Relaxed structures from a DFT study of interstitial C near the interface of SiO2 on the polar faces of 4H-SiC

They can include metastable forms and reference structures, such as a clean host or a free molecule. Learned potentials proposed many of the starting structures, and made any amorphous part.

A periodic cell (C92H8O63Si120, charge -2), relaxed in HSE06:
283
Lattice="11.0972 0 0 -0.4268 11.089 0 -0.8096 0.6209 25.9901" pbc="T T T"
C 4.047 4.624 0.484
C 3.163 7.614 0.63
C 7.961 1.033 0.739
C 4.929 1.622 0.656
C 0.963 5.287 0.732
C 6.151 6.851 0.7
C 8.273 9.013 0.718
C 10.848 0.097 0.785
C 1.881 2.37 0.766
C 10.008 3.038 0.808
C 7.028 3.878 0.778
C 9.181 6.054 0.813
C 0.18 8.278 0.812
C 5.3 9.806 0.789
C 2.316 10.551 0.769
Si 3.624 2.892 1.226
Si 2.748 5.84 1.164
Si 5.724 5.116 1.276
Si 4.871 8.074 1.328
Si 1.894 8.808 1.345
Si 7.032 10.313 1.27
Si 1.457 0.651 1.386
Si 6.592 2.164 1.351
Si 0.602 3.568 1.392
Si 8.733 4.307 1.393
Si -0.229 6.573 1.439
Si 7.849 7.306 1.351
Si 9.98 9.485 1.386
Si 4.031 11.034 1.366
Si 9.631 1.351 1.507
C 2.751 5.835 3.12
C 6.595 2.145 3.236
C 3.621 2.893 3.157
C 5.726 5.104 3.184
C 7.875 7.31 3.233
C 4.879 8.065 3.213
C 1.907 8.798 3.232
C 7.035 10.306 3.19
C 4.036 11.029 3.243
C 1.47 0.661 3.263
C 9.602 1.379 3.338
C 0.62 3.6 3.267
C 8.734 4.35 3.264
C -0.22 6.564 3.291
C 10.001 9.512 3.264
Si 5.31 3.382 3.836
Si 2.344 4.12 3.817
Si 7.435 5.587 3.848
Si 4.449 6.334 3.815
Si 1.5 7.065 3.847
Si 6.592 8.565 3.831
Si 6.174 0.423 3.858
Si 3.187 1.174 3.853
Si 0.212 1.888 3.921
Si 8.299 2.627 3.888
Si 10.446 4.837 3.889
Si 9.582 7.795 3.887
Si 3.609 9.3 3.861
Si 0.621 10.019 3.879
Si 8.727 10.742 3.899
C 6.177 0.415 5.746
C 5.319 3.379 5.733
C 2.35 4.124 5.724
C 7.446 5.594 5.736
C 4.459 6.341 5.716
C 1.5 7.07 5.737
C 6.595 8.564 5.727
C 3.191 1.171 5.75
C 0.206 1.894 5.789
C 8.302 2.63 5.763
C 10.447 4.847 5.762
C 9.589 7.804 5.763
C 3.614 9.301 5.751
C 0.627 10.026 5.767
C 8.729 10.751 5.774
Si 1.489 0.666 6.397
Si 9.584 1.393 6.38
Si 6.591 2.136 6.372
Si 3.62 2.892 6.379
Si 0.646 3.628 6.373
Si 8.732 4.36 6.366
Si 5.735 5.11 6.353
Si 2.77 5.843 6.375
Si -0.21 6.577 6.364
Si 7.869 7.326 6.357
Si 4.891 8.065 6.364
Si 1.914 8.795 6.382
Si 10.017 9.528 6.394
Si 7.021 10.276 6.392
Si 4.045 11.025 6.383
C 9.585 1.395 8.243
C 6.591 2.13 8.247
C 0.654 3.634 8.241
C 8.74 4.362 8.236
C 5.737 5.117 8.229
C -0.202 6.587 8.232
C 7.871 7.337 8.226
C 1.49 0.673 8.276
C 3.626 2.89 8.268
C 2.77 5.847 8.264
C 4.897 8.067 8.252
C 1.918 8.799 8.264
C 10.021 9.538 8.269
C 7.025 10.283 8.275
C 4.048 11.024 8.271
Si 10.05 3.11 8.84
Si 7.001 3.862 8.829
Si 9.174 6.12 8.818
Si 7.884 0.923 8.912
Si 4.893 1.656 8.934
Si 1.921 2.408 8.91
Si 4.045 4.615 8.908
Si 1.064 5.354 8.9
Si 6.175 6.836 8.884
Si 3.201 7.571 8.91
Si 0.21 8.306 8.895
Si 8.309 9.051 8.9
Si 5.321 9.787 8.915
Si 2.346 10.525 8.903
Si -0.655 11.27 8.897
C 10.065 3.103 10.69
C 6.995 3.855 10.672
C 9.177 6.13 10.658
C 7.891 0.931 10.811
C 1.922 2.424 10.796
C 4.053 4.622 10.801
C 1.067 5.357 10.795
C 6.181 6.839 10.773
C 3.209 7.579 10.806
C 0.209 8.305 10.776
C 8.312 9.054 10.786
C 5.328 9.789 10.808
C 2.348 10.53 10.775
C -0.657 11.283 10.773
C 4.893 1.659 10.85
Si 8.745 4.362 11.084
Si 1.489 0.684 11.376
Si 9.602 1.434 11.449
Si 6.618 2.171 11.45
Si 0.62 3.637 11.439
Si 5.785 5.102 11.384
Si 2.779 5.855 11.445
Si -0.241 6.572 11.39
Si 7.898 7.308 11.384
Si 1.913 8.812 11.415
Si 10.033 9.556 11.394
Si 7.036 10.289 11.438
Si 3.611 2.916 11.486
Si 4.916 8.07 11.466
Si 4.041 11.002 11.471
C 8.752 4.348 12.802
C 1.499 0.693 13.198
C 5.833 5.093 13.255
C 2.8 5.875 13.334
C -0.268 6.545 13.281
C 7.921 7.279 13.27
C 1.893 8.813 13.276
C 10.043 9.575 13.253
C 7.041 10.291 13.317
C 9.604 1.464 13.402
C 6.635 2.189 13.372
C 3.594 2.945 13.416
C 0.58 3.651 13.359
C 4.937 8.066 13.398
C 4.046 10.983 13.372
Si 10.214 4.799 13.827
Si 7.655 5.443 13.786
Si 9.619 7.833 13.836
Si 3.178 1.161 13.91
Si 8.38 2.887 13.867
Si 5.352 3.424 13.948
Si 4.567 6.308 13.92
Si 1.442 7.09 13.884
Si 0.651 10.09 13.893
Si 8.756 10.789 13.926
Si 6.184 0.438 13.97
Si 0.265 1.893 13.958
Si 2.25 4.216 14.039
Si 6.685 8.538 13.957
Si 3.563 9.224 14.045
C 8.742 4.412 15.117
H 1.284 7.155 15.33
O 3.02 1.047 15.502
O 0.525 1.747 15.546
O 4.793 6.16 15.538
O 9.561 7.951 15.461
O 0.73 10.292 15.505
O 8.75 10.511 15.542
O 6.1 0.446 15.579
O 5.489 3.636 15.57
O 1.986 4.548 15.629
O 7.021 8.562 15.578
O 3.323 8.907 15.639
Si 8.515 9.011 16.129
H 8.735 4.439 16.203
Si 1.585 0.651 16.263
Si 5.138 4.904 16.522
Si 2.336 5.135 17.136
O 2.388 6.768 17.119
Si 3.006 8.284 17.144
Si 6.223 0.743 17.163
O 7.45 1.76 17.359
O 3.831 4.567 17.387
O 6.229 5.248 17.649
O 8.778 8.936 17.689
O 4.9 1.45 17.752
O 4.474 8.194 17.811
O 9.941 1.538 17.886
O 6.045 10.379 17.854
C 1.731 0.774 18.01
O 2.043 9.217 18.027
H -0.205 1.827 18.157
O 1.442 4.549 18.317
O 1.166 2.036 18.392
Si 8.61 2.16 18.421
O 8.696 3.796 18.575
Si 5.559 9.043 18.635
O 8.963 6.497 18.764
Si 8.385 8.001 18.947
O 6.773 8.034 18.965
Si 1.486 10.431 19.027
Si 4.608 2.139 19.199
Si 5.846 4.943 19.242
O 5.65 3.356 19.388
Si 1.675 3.32 19.451
Si 8.649 5.095 19.536
O 3.175 2.679 19.564
H 4.719 5.742 19.715
O 8.128 1.494 19.836
O 0.104 9.944 19.786
O 4.932 9.471 20.044
O 7.155 5.29 20.128
O 5.028 1.021 20.287
O 0.301 2.972 20.327
O 8.963 8.665 20.288
O 2.524 10.459 20.357
Si 4.076 10.654 20.718
O 2.186 4.509 20.788
O 9.655 4.905 20.773
Si 10.063 9.707 20.864
Si 8.643 1.19 21.318
Si -0.646 3.642 21.411
O 9.255 11.03 21.365
O 1.032 6.689 21.765
O 9.375 2.525 21.878
Si 1.584 5.173 22.083
O -0.344 8.998 22.163
O 7.336 0.888 22.258
O 4.545 10.587 22.28
O 0.285 4.275 22.602
Si 0.177 7.611 22.759
Si 5.617 11.48 23.088
O 9.954 6.776 23.24
O 2.525 5.432 23.432
O 5.204 1.521 23.86
O 1.136 7.896 24.058
O 8.793 4.454 24.153
O 4.157 3.688 24.256
O 5.056 5.991 24.304
O 3.927 8.185 24.287
O 6.674 8.235 24.301
O 2.611 1.587 24.396
O 9.776 2.028 24.378
O 2.375 10.109 24.355
O 8.709 10.365 24.373
O 6.16 10.648 24.364
O -0.005 11.233 24.362
Si 3.65 5.161 24.545
Si 9.592 5.854 24.487
Si 4.075 2.191 24.756
Si 5.307 7.505 24.818
Si 2.425 8.55 24.762
Si 7.314 9.658 24.855
Si 1.495 11.316 24.914
Si 9.63 11.615 24.91
Si 8.79 3.11 25.072
O -0.105 5.633 25.321
O 7.441 2.134 25.358
O 8.566 6.757 25.379
H 0.984 3.003 25.663
H 6.248 4.483 25.674
H -0.649 8.854 25.708
H 4.46 10.441 25.688

A periodic cell (C183H16O126Si240, charge +2), relaxed in HSE06:
565
Lattice="10.6704 11.089 0 -11.524 11.089 0 -0.8096 0.6209 25.9901" pbc="T T T"
C 4.056 4.633 0.519
C 3.635 15.722 0.518
C -7.928 7.625 0.641
C 3.168 7.628 0.649
C -6.59 12.723 0.647
C 0.964 5.305 0.737
C -4.942 6.864 0.718
C 6.151 6.862 0.716
C -2.826 9.034 0.713
C 8.272 9.028 0.719
C -3.563 12.137 0.741
C 7.535 12.135 0.745
C 4.508 12.721 0.661
C 0.543 16.389 0.734
C 1.883 2.381 0.773
C -1.088 3.056 0.808
C -1.922 6.068 0.838
C 0.18 8.291 0.822
C -5.791 9.817 0.79
C 5.303 9.816 0.8
C -8.781 10.56 0.77
C 2.315 10.562 0.776
C -0.674 11.205 0.779
C 10.422 11.2 0.786
C 1.46 13.471 0.776
C -1.511 14.141 0.799
C -4.494 14.981 0.79
C 6.605 14.979 0.796
C -2.34 17.156 0.814
C -0.245 19.378 0.817
Si 2.747 5.854 1.184
Si -7.9 13.985 1.243
Si 3.201 13.985 1.246
Si 2.325 16.94 1.181
Si -6.222 8.087 1.345
Si -4.065 10.329 1.284
Si 7.032 10.326 1.285
Si -5.79 16.219 1.307
Si 5.309 16.218 1.308
Si 0.604 3.581 1.398
Si -2.365 4.319 1.415
Si -3.248 7.325 1.369
Si 4.875 8.087 1.351
Si 1.892 8.821 1.361
Si -1.117 9.503 1.39
Si -7.064 11.043 1.367
Si 4.033 11.043 1.377
Si -10.067 11.75 1.394
Si 1.032 11.753 1.396
Si -4.929 13.266 1.359
Si 6.169 13.264 1.364
Si 0.18 14.668 1.397
Si -2.788 15.409 1.399
Si -0.654 17.673 1.446
Si -3.672 18.408 1.36
Si 1.466 19.907 1.355
Si -1.544 20.587 1.392
Si -0.23 6.587 1.454
Si -1.893 12.456 1.509
Si 9.203 12.454 1.513
C 2.748 5.843 3.133
C 2.322 16.931 3.132
C -3.225 7.322 3.247
C -6.222 8.073 3.226
C 4.876 8.072 3.231
C 1.903 8.806 3.246
C -4.065 10.313 3.2
C 7.032 10.311 3.202
C -7.064 11.037 3.245
C -4.933 13.24 3.244
C 6.165 13.239 3.248
C -7.905 13.986 3.168
C 3.192 13.986 3.172
C -5.799 16.2 3.205
C 5.299 16.2 3.205
C -3.65 18.406 3.242
C 1.476 19.894 3.24
C 0.617 3.609 3.274
C -2.365 4.355 3.282
C -0.224 6.572 3.304
C -1.1 9.523 3.27
C 4.032 11.035 3.254
C -10.057 11.756 3.271
C 1.04 11.757 3.273
C -1.924 12.477 3.342
C 9.173 12.476 3.345
C 0.19 14.697 3.273
C -2.79 15.446 3.271
C -0.65 17.659 3.298
C -1.527 20.608 3.271
Si 2.34 4.125 3.825
Si 4.445 6.341 3.83
Si -4.509 8.573 3.841
Si 6.59 8.571 3.842
Si -6.217 14.476 3.847
Si 4.88 14.475 3.849
Si 1.913 15.214 3.826
Si 4.018 17.43 3.827
Si 0.208 1.895 3.927
Si -0.654 4.844 3.901
Si -3.663 5.595 3.861
Si 1.495 7.072 3.859
Si -1.518 7.806 3.896
Si -7.493 9.307 3.867
Si 3.604 9.307 3.874
Si 0.617 10.027 3.888
Si 8.723 10.749 3.906
Si -2.374 10.751 3.904
Si -5.356 11.519 3.864
Si 5.742 11.516 3.869
Si -8.341 12.267 3.859
Si 2.756 12.267 3.865
Si -0.218 12.984 3.928
Si -3.228 13.722 3.894
Si 7.868 13.72 3.899
Si -1.081 15.932 3.897
Si -4.089 16.683 3.859
Si 1.069 18.16 3.855
Si -1.945 18.891 3.894
Si 0.189 21.114 3.885
C 2.343 4.125 5.736
C 4.451 6.342 5.733
C -4.51 8.566 5.739
C 6.588 8.564 5.741
C -6.213 14.469 5.747
C 4.883 14.468 5.748
C 1.914 15.213 5.738
C 4.023 17.431 5.73
C 0.199 1.896 5.799
C -0.656 4.849 5.778
C -3.659 5.595 5.75
C 1.493 7.073 5.754
C -1.514 7.808 5.777
C -7.493 9.304 5.761
C 3.605 9.303 5.768
C 0.62 10.029 5.782
C -2.375 10.754 5.785
C 8.721 10.752 5.785
C -5.357 11.506 5.756
C 5.74 11.503 5.76
C -8.342 12.262 5.761
C 2.755 12.261 5.767
C -0.228 12.985 5.802
C -3.229 13.72 5.775
C 7.867 13.718 5.777
C -1.083 15.937 5.776
C -4.084 16.683 5.751
C 1.065 18.161 5.75
C -1.942 18.894 5.776
C 0.192 21.117 5.778
Si 0.64 3.628 6.379
Si -2.372 4.359 6.37
Si 2.762 5.843 6.383
Si -0.216 6.579 6.371
Si -3.235 7.326 6.358
Si -6.216 8.066 6.366
Si 4.883 8.065 6.372
Si 1.906 8.797 6.393
Si -1.087 9.532 6.398
Si -4.085 10.277 6.392
Si 7.012 10.275 6.396
Si -7.063 11.026 6.385
Si 4.035 11.025 6.393
Si -10.044 11.756 6.401
Si 1.054 11.756 6.406
Si -1.947 12.484 6.385
Si 9.15 12.482 6.384
Si -4.941 13.226 6.374
Si 6.155 13.224 6.377
Si -7.913 13.981 6.384
Si 3.184 13.98 6.388
Si 0.212 14.716 6.382
Si -2.798 15.449 6.373
Si -5.797 16.2 6.359
Si 5.299 16.198 6.357
Si 2.333 16.931 6.381
Si -0.644 17.666 6.37
Si -3.662 18.415 6.363
Si 1.478 19.886 6.386
Si -1.516 20.618 6.398
C -2.368 4.355 8.248
C -0.211 6.584 8.249
C -3.236 7.33 8.234
C -5.799 16.201 8.244
C 5.296 16.199 8.241
C -0.639 17.669 8.248
C -3.664 18.42 8.241
C 0.645 3.628 8.257
C 2.759 5.842 8.282
C -6.214 8.062 8.262
C 4.885 8.063 8.27
C -9.191 8.796 8.279
C 1.905 8.797 8.288
C -1.085 9.537 8.284
C -4.084 10.279 8.287
C 7.012 10.278 8.288
C -7.064 11.021 8.284
C 4.032 11.02 8.292
C -10.045 11.758 8.292
C 1.051 11.759 8.299
C -1.948 12.48 8.261
C 9.149 12.478 8.256
C -4.944 13.216 8.26
C 6.151 13.213 8.26
C -7.911 13.975 8.284
C 3.184 13.973 8.288
C 0.216 14.715 8.263
C -2.793 15.446 8.255
C 2.33 16.928 8.28
C -1.514 20.622 8.283
Si -1.057 3.103 8.84
Si -1.934 6.11 8.814
Si -1.484 14.194 8.848
Si -4.533 14.95 8.83
Si 6.563 14.944 8.828
Si -2.361 17.205 8.823
Si 1.054 5.345 8.904
Si -4.935 6.828 8.876
Si -7.912 7.563 8.908
Si 3.188 7.566 8.917
Si 0.196 8.303 8.902
Si -2.798 9.041 8.886
Si -5.793 9.782 8.908
Si 5.307 9.782 8.921
Si -8.767 10.521 8.909
Si 2.331 10.523 8.918
Si -11.763 11.264 8.9
Si -0.664 11.267 8.905
Si -3.651 12.007 8.905
Si 7.446 12.005 8.909
Si -6.644 12.74 8.929
Si 4.454 12.739 8.938
Si -9.615 13.489 8.917
Si 1.482 13.49 8.925
Si -7.49 15.698 8.913
Si 3.605 15.695 8.913
Si 0.624 16.434 8.909
Si -5.362 17.919 8.889
Si -0.23 19.388 8.897
Si -3.229 20.134 8.899
C -1.044 3.089 10.7
C -1.931 6.113 10.662
C -1.473 14.18 10.716
C -4.541 14.941 10.682
C 6.556 14.933 10.678
C -2.361 17.21 10.673
C 1.053 5.34 10.814
C -4.932 6.825 10.774
C -7.908 7.563 10.815
C 3.19 7.568 10.826
C 0.188 8.3 10.805
C -2.796 9.035 10.781
C -5.792 9.779 10.817
C 5.307 9.78 10.828
C -8.769 10.522 10.802
C 2.325 10.524 10.811
C -11.766 11.271 10.791
C -0.671 11.275 10.807
C -3.649 12.008 10.823
C 7.45 12.008 10.818
C -9.616 13.497 10.825
C 1.479 13.497 10.835
C -7.485 15.698 10.823
C 3.609 15.695 10.821
C 0.623 16.427 10.822
C -5.36 17.916 10.79
C -0.232 19.381 10.789
C -3.23 20.132 10.795
C -6.646 12.739 10.861
C 4.451 12.737 10.868
Si -2.365 4.347 11.078
Si -2.793 15.447 11.087
Si -1.513 1.423 11.437
Si 0.601 3.619 11.443
Si -5.327 5.086 11.374
Si 2.763 5.843 11.448
Si -0.256 6.554 11.382
Si -3.212 7.285 11.357
Si -6.202 8.051 11.44
Si -9.201 8.795 11.411
Si 1.897 8.801 11.421
Si -1.093 9.549 11.388
Si -4.073 10.262 11.39
Si 7.019 10.278 11.432
Si -10.057 11.762 11.394
Si 1.046 11.765 11.411
Si -1.941 12.514 11.44
Si 6.179 13.249 11.439
Si -4.923 13.262 11.426
Si -5.755 16.181 11.39
Si 2.335 16.927 11.447
Si -0.684 17.649 11.394
Si -3.643 18.388 11.383
Si -1.512 20.629 11.385
Si 4.9 8.058 11.466
Si -7.078 10.999 11.463
Si 4.023 10.997 11.479
Si -7.925 13.992 11.486
Si 3.174 13.988 11.498
Si 0.177 14.708 11.458
C -2.356 4.33 12.803
C -2.785 15.431 12.812
C -5.28 5.075 13.255
C -0.282 6.526 13.285
C -3.188 7.25 13.255
C -9.215 8.794 13.29
C 1.871 8.797 13.301
C -1.101 9.569 13.301
C -4.072 10.24 13.283
C 7.019 10.277 13.322
C -10.053 11.763 13.254
C 1.044 11.766 13.275
C -5.709 16.164 13.284
C -0.71 17.62 13.3
C -3.624 18.358 13.281
C -1.507 20.645 13.254
C -1.518 1.45 13.41
C 0.56 3.623 13.399
C 2.78 5.857 13.356
C -6.183 8.043 13.385
C 4.917 8.048 13.417
C -7.072 10.984 13.411
C 4.022 10.977 13.405
C -4.907 13.272 13.358
C 6.196 13.263 13.369
C 0.131 14.711 13.42
C 2.355 16.943 13.353
C -1.954 12.539 13.467
C -7.945 14.013 13.455
C 3.154 14.009 13.468
Si -0.907 4.784 13.832
Si -3.462 5.417 13.774
Si -1.5 7.798 13.799
Si -1.332 15.885 13.844
Si -3.887 16.532 13.788
Si -1.927 18.904 13.839
Si -2.743 2.872 13.858
Si -6.546 6.283 13.907
Si 4.547 6.291 13.926
Si 1.42 7.069 13.892
Si -4.44 8.475 13.903
Si -10.482 10.04 13.87
Si 0.622 10.05 13.893
Si -2.404 10.779 13.863
Si 8.729 10.776 13.91
Si -5.331 11.509 13.861
Si -8.377 12.245 13.936
Si -3.179 13.986 13.867
Si 4.926 14.496 13.948
Si 0.997 18.158 13.896
Si 0.212 1.871 13.972
Si 2.237 4.195 14.026
Si 6.666 8.528 13.959
Si -7.538 9.21 14.017
Si 3.557 9.216 14.035
Si 5.748 11.519 13.961
Si 2.74 12.233 13.96
Si -0.196 12.964 14.012
Si -6.184 14.497 13.961
Si 1.818 15.287 14.046
C -2.378 4.401 15.122
C -2.815 15.5 15.129
H 1.254 7.131 15.341
H 0.855 18.235 15.348
O -1.518 7.959 15.439
O -6.295 6.156 15.536
O -10.425 10.208 15.52
O 0.626 10.215 15.54
O 8.743 10.529 15.542
O -5.157 11.468 15.486
O -1.979 19.042 15.468
O 0.39 1.651 15.639
O 1.978 4.479 15.649
O 4.756 6.12 15.566
O -4.113 8.435 15.558
O 7.001 8.569 15.59
O -7.739 8.957 15.643
O 5.659 11.554 15.578
O 2.532 12.092 15.59
O -8.613 12.159 15.57
O -6.041 14.674 15.623
O 5.114 14.712 15.576
O 3.319 8.944 15.654
O -2.67 10.516 15.741
O 0.008 12.743 15.677
O 1.557 15.6 15.662
Si -3.025 20.111 16.108
H -2.398 4.439 16.208
Si -2.651 8.807 16.164
Si -10.032 11.636 16.192
Si 1.116 11.62 16.225
H -2.835 15.54 16.214
Si -6.388 15.972 16.535
Si 4.771 15.992 16.497
Si -4.027 11.255 16.573
H -0.76 1.772 17.064
Si 2.37 5.137 17.077
O 2.481 6.741 17.089
Si -7.968 8.269 17.103
Si 3.091 8.251 17.113
Si 5.805 11.851 17.143
Si 1.999 16.234 17.095
O 2.107 17.852 17.109
O -3.666 12.688 17.176
O -6.842 11.833 17.291
H -0.847 13.026 17.286
O 7.027 12.882 17.357
O -7.697 15.585 17.423
O 3.466 15.628 17.375
O -4.836 5.292 17.646
O -2.286 8.769 17.699
O -4.532 10.208 17.661
O 4.459 12.536 17.741
O -5.326 16.343 17.695
O -2.737 20.081 17.672
O 4.551 8.204 17.79
O -6.493 8.306 17.775
O 6.095 10.416 17.849
O -9.839 11.507 17.796
O 1.244 11.471 17.821
C -6.877 12.762 17.893
O -1.072 1.595 17.96
O -8.979 9.105 18.054
O 2.075 9.07 18.068
O -1.255 12.786 18.128
O 1.427 4.642 18.3
O 1.11 15.706 18.339
Si 8.174 13.238 18.436
Si -2.747 13.277 18.406
O -2.872 14.891 18.474
Si -5.347 9.098 18.551
Si 5.606 9.087 18.626
O -2.546 17.59 18.632
O -2.419 3.763 18.651
O -2.124 6.419 18.832
Si -9.584 10.33 18.914
Si 1.494 10.303 18.945
Si -3.089 19.103 18.897
Si -2.672 7.918 19.025
O -4.706 19.166 19.003
O -4.288 8.027 19.11
Si 4.123 13.291 19.138
Si -5.292 5.041 19.225
O 2.566 13.694 19.271
Si -5.647 16.41 19.31
O 5.048 14.566 19.393
Si -2.801 16.206 19.44
O -8.735 13.789 19.478
Si -2.497 5.048 19.621
Si -7.171 13.71 19.586
H 4.292 17.01 19.646
Si 1.668 3.87 19.698
H 4.914 6.332 19.716
O -5.994 9.951 19.734
O 0.08 10.021 19.668
O -3.329 12.577 19.74
Si 1.488 14.818 19.661
O -6.266 14.954 19.748
O -0.284 21.139 19.695
O 7.761 12.493 19.806
O 4.905 9.559 19.986
O -8.474 10.716 20.068
O -4.258 16.431 20.118
O 0.33 3.161 20.203
O -3.997 5.28 20.163
O 2.534 10.63 20.155
O 0.135 14.12 20.204
O -2.411 19.679 20.225
O -2.032 8.622 20.3
O 4.534 12.244 20.286
O -6.595 12.457 20.347
Si -6.956 10.874 20.607
O -1.706 15.958 20.581
Si 4.078 10.753 20.674
Si -0.987 9.725 20.843
Si -1.392 20.775 20.826
O 2.306 4.775 20.89
O -1.514 4.877 20.879
O 2.041 15.756 20.887
O -1.843 11.023 21.285
O 9.272 10.957 21.324
Si 8.238 12.206 21.315
Si -2.838 12.296 21.266
Si -0.917 14.723 21.283
Si -0.641 3.637 21.427
O -1.987 13.601 21.703
O -1.601 2.42 21.811
O 0.973 6.742 21.821
O 0.656 17.796 21.766
O -0.251 9.079 22.123
O -6.497 10.692 22.132
O -0.64 20.094 22.079
O 4.512 10.656 22.226
O 6.912 11.964 22.217
O -4.172 12.079 22.173
Si 1.255 16.347 22.185
Si 1.574 5.304 22.25
O -0.008 15.338 22.484
O 0.366 4.237 22.566
Si 0.147 7.695 22.831
Si -0.214 18.714 22.778
Si 5.608 11.502 23.086
Si -5.444 11.552 23.059
O -1.537 17.87 23.218
O -1.177 6.855 23.27
O 2.511 5.524 23.539
O 2.122 16.586 23.522
O 4.785 12.648 23.837
O -6.329 12.66 23.794
O -2.262 4.464 24.124
O 1.121 7.954 24.095
O -2.689 15.55 24.122
O 0.728 19 24.063
O -7.437 14.792 24.218
O 3.71 14.79 24.247
O -6.016 6.001 24.331
O -7.157 8.195 24.287
O 3.923 8.181 24.291
O -4.429 8.264 24.298
O -8.72 10.117 24.343
O 6.144 10.641 24.326
O -4.913 10.671 24.276
O -1.782 13.116 24.325
O -6.46 17.083 24.325
O -4.854 19.333 24.305
O -1.329 2.042 24.362
O 2.39 10.13 24.359
O -2.382 10.378 24.356
O -11.106 11.245 24.354
O 0.002 11.258 24.353
O -8.903 12.666 24.373
O 2.196 12.684 24.389
O -2.828 21.48 24.359
Si -1.534 5.891 24.512
Si -1.928 16.964 24.494
Si -7.854 16.267 24.63
Si 3.266 16.262 24.629
Si -5.778 7.52 24.844
Si 5.31 7.516 24.842
Si -8.653 8.565 24.786
Si 2.439 8.579 24.799
Si -7.455 13.296 24.753
Si 3.654 13.294 24.767
Si -3.779 9.68 24.851
Si 7.309 9.672 24.859
Si -9.605 11.319 24.92
Si 1.5 11.333 24.926
Si -1.463 11.633 24.91
Si 9.627 11.631 24.918
Si -2.303 3.128 25.079
Si -2.73 14.212 25.068
O -0.118 5.687 25.315
O -0.523 16.753 25.314
O -2.589 6.748 25.394
O -4.087 13.239 25.353
O 7.019 13.234 25.359
O -2.965 17.854 25.372
H 0.989 3.009 25.67
H -4.84 4.5 25.692
H -0.647 8.866 25.718
H -6.632 10.446 25.687
H 4.461 10.447 25.699
H 0.569 14.099 25.672
H -5.274 15.593 25.686
H -1.077 19.955 25.713
